Relaxed crystal structures

Fe4AsP (Pm), relaxed in r2SCAN:
{"group": "Pm", "cell": {"a": 6.215, "b": 6.522, "c": 6.298, "beta": 119.33}, "sites": [["Fe", "1a", 0, 0, 0], ["Fe", "1a", 0.2463, 0, 0.4988], ["Fe", "1a", 0.499, 0, 0.2511], ["Fe", "1b", 0.258, 0.5, 0.5106], ["Fe", "1b", 0.4989, 0.5, 0.2454], ["Fe", "1b", 0.9869, 0.5, 0.0023], ["Fe", "2c", 0.2778, 0.2574, 0.8929], ["Fe", "2c", 0.6249, 0.2553, 0.6206], ["Fe", "2c", 0.8269, 0.2573, 0.2413], ["As", "1a", 0.5853, 0, 0.9035], ["As", "1a", 0.93, 0, 0.5982], ["As", "1b", 0.933, 0.5, 0.6017], ["P", "1b", 0.5849, 0.5, 0.9027], ["P", "2c", 0.2285, 0.2515, 0.2499]]}

Fe4SiP (P-6), relaxed in r2SCAN:
{"group": "P-6", "cell": {"a": 6.175, "c": 6.133}, "sites": [["Fe", "3j", 0.2573, -0.0009, 0], ["Fe", "3k", 0.2657, 0.0077, 0.5], ["Fe", "6l", 0.604, 0.0001, 0.2502], ["P", "2g", 0, 0, 0.2518], ["Si", "1c", "1/3", "2/3", 0], ["Si", "1d", "1/3", "2/3", 0.5], ["Si", "1e", "2/3", "1/3", 0], ["P", "1f", "2/3", "1/3", 0.5]]}

MnPSe4 (I-4), relaxed in r2SCAN:
{"group": "I-4", "cell": {"a": 6.21, "c": 8.25}, "sites": [["Mn", "2a", 0, 0, 0], ["P", "2c", 0, 0.5, 0.25], ["Se", "8g", 0.2236, 0.295, 0.1082]]}

FeNi4P (C2/m), relaxed in r2SCAN:
{"group": "C2/m", "cell": {"a": 4.12, "b": 7.8, "c": 4.108, "beta": 103.98}, "sites": [["P", "2a", 0, 0, 0], ["Ni", "4g", 0, 0.3402, 0], ["Fe", "2d", 0, 0.5, 0.5], ["Ni", "4h", 0, 0.1596, 0.5]]}

FeNi4P (Cmcm), relaxed in r2SCAN:
{"group": "Cmcm", "cell": {"a": 3.444, "b": 8.18, "c": 9.317}, "sites": [["P", "4c", 0, 0.9755, 0.25], ["Fe", "4c", 0, 0.2586, 0.25], ["Ni", "8f", 0, 0.8432, 0.0477], ["Ni", "8f", 0, 0.5567, 0.1196]]}

MnNi4P (Cmcm), relaxed in r2SCAN:
{"group": "Cmcm", "cell": {"a": 3.422, "b": 8.34, "c": 9.395}, "sites": [["P", "4c", 0, 0.9693, 0.25], ["Mn", "4c", 0, 0.2575, 0.25], ["Ni", "8f", 0, 0.843, 0.0451], ["Ni", "8f", 0, 0.5553, 0.1195]]}

FeNi4P (Pmn21), relaxed in r2SCAN:
{"group": "Pmn2_1", "cell": {"a": 3.721, "b": 4.925, "c": 7.07}, "sites": [["P", "2a", 0, 0.0734, 0.114], ["Fe", "2a", 0, 0.5531, 0.408], ["Ni", "2a", 0, 0.6203, 0.0776], ["Ni", "2a", 0, 0.0643, 0.4443], ["Ni", "2a", 0, 0.7052, 0.7232], ["Ni", "2a", 0, 0.2003, 0.7928]]}

MnNi4P (Pmn21), relaxed in r2SCAN:
{"group": "Pmn2_1", "cell": {"a": 3.912, "b": 5.062, "c": 6.805}, "sites": [["P", "2a", 0, 0.1756, 0.114], ["Mn", "2a", 0, 0.4982, 0.4407], ["Ni", "2a", 0, 0.745, 0.1059], ["Ni", "2a", 0, 0.0086, 0.4406], ["Ni", "2a", 0, 0.7527, 0.7564], ["Ni", "2a", 0, 0.2433, 0.7983]]}

FePd4P (Cmcm), relaxed in r2SCAN:
{"group": "Cmcm", "cell": {"a": 3.062, "b": 10.863, "c": 10.552}, "sites": [["P", "4c", 0, 0.9578, 0.25], ["Fe", "4c", 0, 0.2198, 0.25], ["Pd", "8f", 0, 0.8252, 0.0814], ["Pd", "8f", 0, 0.5629, 0.1173]]}

Fe4BP (P-6), relaxed in r2SCAN:
{"group": "P-6", "cell": {"a": 5.928, "c": 6.002}, "sites": [["Fe", "3j", 0.2454, -0.0055, 0], ["Fe", "3k", 0.2519, -0.0003, 0.5], ["Fe", "6l", 0.6176, 0.0224, 0.259], ["B", "2g", 0, 0, 0.2505], ["P", "1c", "1/3", "2/3", 0], ["P", "1d", "1/3", "2/3", 0.5], ["P", "1e", "2/3", "1/3", 0], ["B", "1f", "2/3", "1/3", 0.5]]}

Fe4BP (I422), relaxed in r2SCAN:
{"group": "I422", "cell": {"a": 5.307, "c": 4.339}, "sites": [["Fe", "8j", 0.1637, 0.6637, 0.25], ["B", "2a", 0, 0, 0], ["P", "2b", 0, 0, 0.5]]}

Fe4BP (Pmn21), relaxed in r2SCAN:
{"group": "Pmn2_1", "cell": {"a": 3.049, "b": 6.007, "c": 6.717}, "sites": [["P", "2a", 0, 0.9974, 0.125], ["B", "2a", 0, 0.4779, 0.3479], ["Fe", "2a", 0, 0.6055, 0.0494], ["Fe", "2a", 0, 0.1139, 0.4209], ["Fe", "2a", 0, 0.6916, 0.6487], ["Fe", "2a", 0, 0.2552, 0.8294]]}

Fe4BP (Pmc21), relaxed in r2SCAN:
{"group": "Pmc2_1", "cell": {"a": 3.068, "b": 6.754, "c": 5.91}, "sites": [["P", "2a", 0, 0.89, 0.238], ["B", "2b", 0.5, 0.6119, 0.7661], ["Fe", "2a", 0, 0.8025, 0.8538], ["Fe", "2b", 0.5, 0.6745, 0.1393], ["Fe", "2a", 0, 0.4203, 0.98], ["Fe", "2b", 0.5, 0.1043, 0.0359]]}

Fe4BeP (I422), relaxed in r2SCAN:
{"group": "I422", "cell": {"a": 5.368, "c": 4.425}, "sites": [["Fe", "8j", 0.1598, 0.6598, 0.25], ["Be", "2a", 0, 0, 0], ["P", "2b", 0, 0, 0.5]]}

LiFe4P (I422), relaxed in r2SCAN:
{"group": "I422", "cell": {"a": 5.446, "c": 4.575}, "sites": [["Fe", "8j", 0.1554, 0.6554, 0.25], ["Li", "2a", 0, 0, 0], ["P", "2b", 0, 0, 0.5]]}

Fe4BeP (I422), relaxed in PBE:
{"group": "I422", "cell": {"a": 5.327, "c": 4.447}, "sites": [["Fe", "8j", 0.16, 0.66, 0.25], ["Be", "2a", 0, 0, 0], ["P", "2b", 0, 0, 0.5]]}
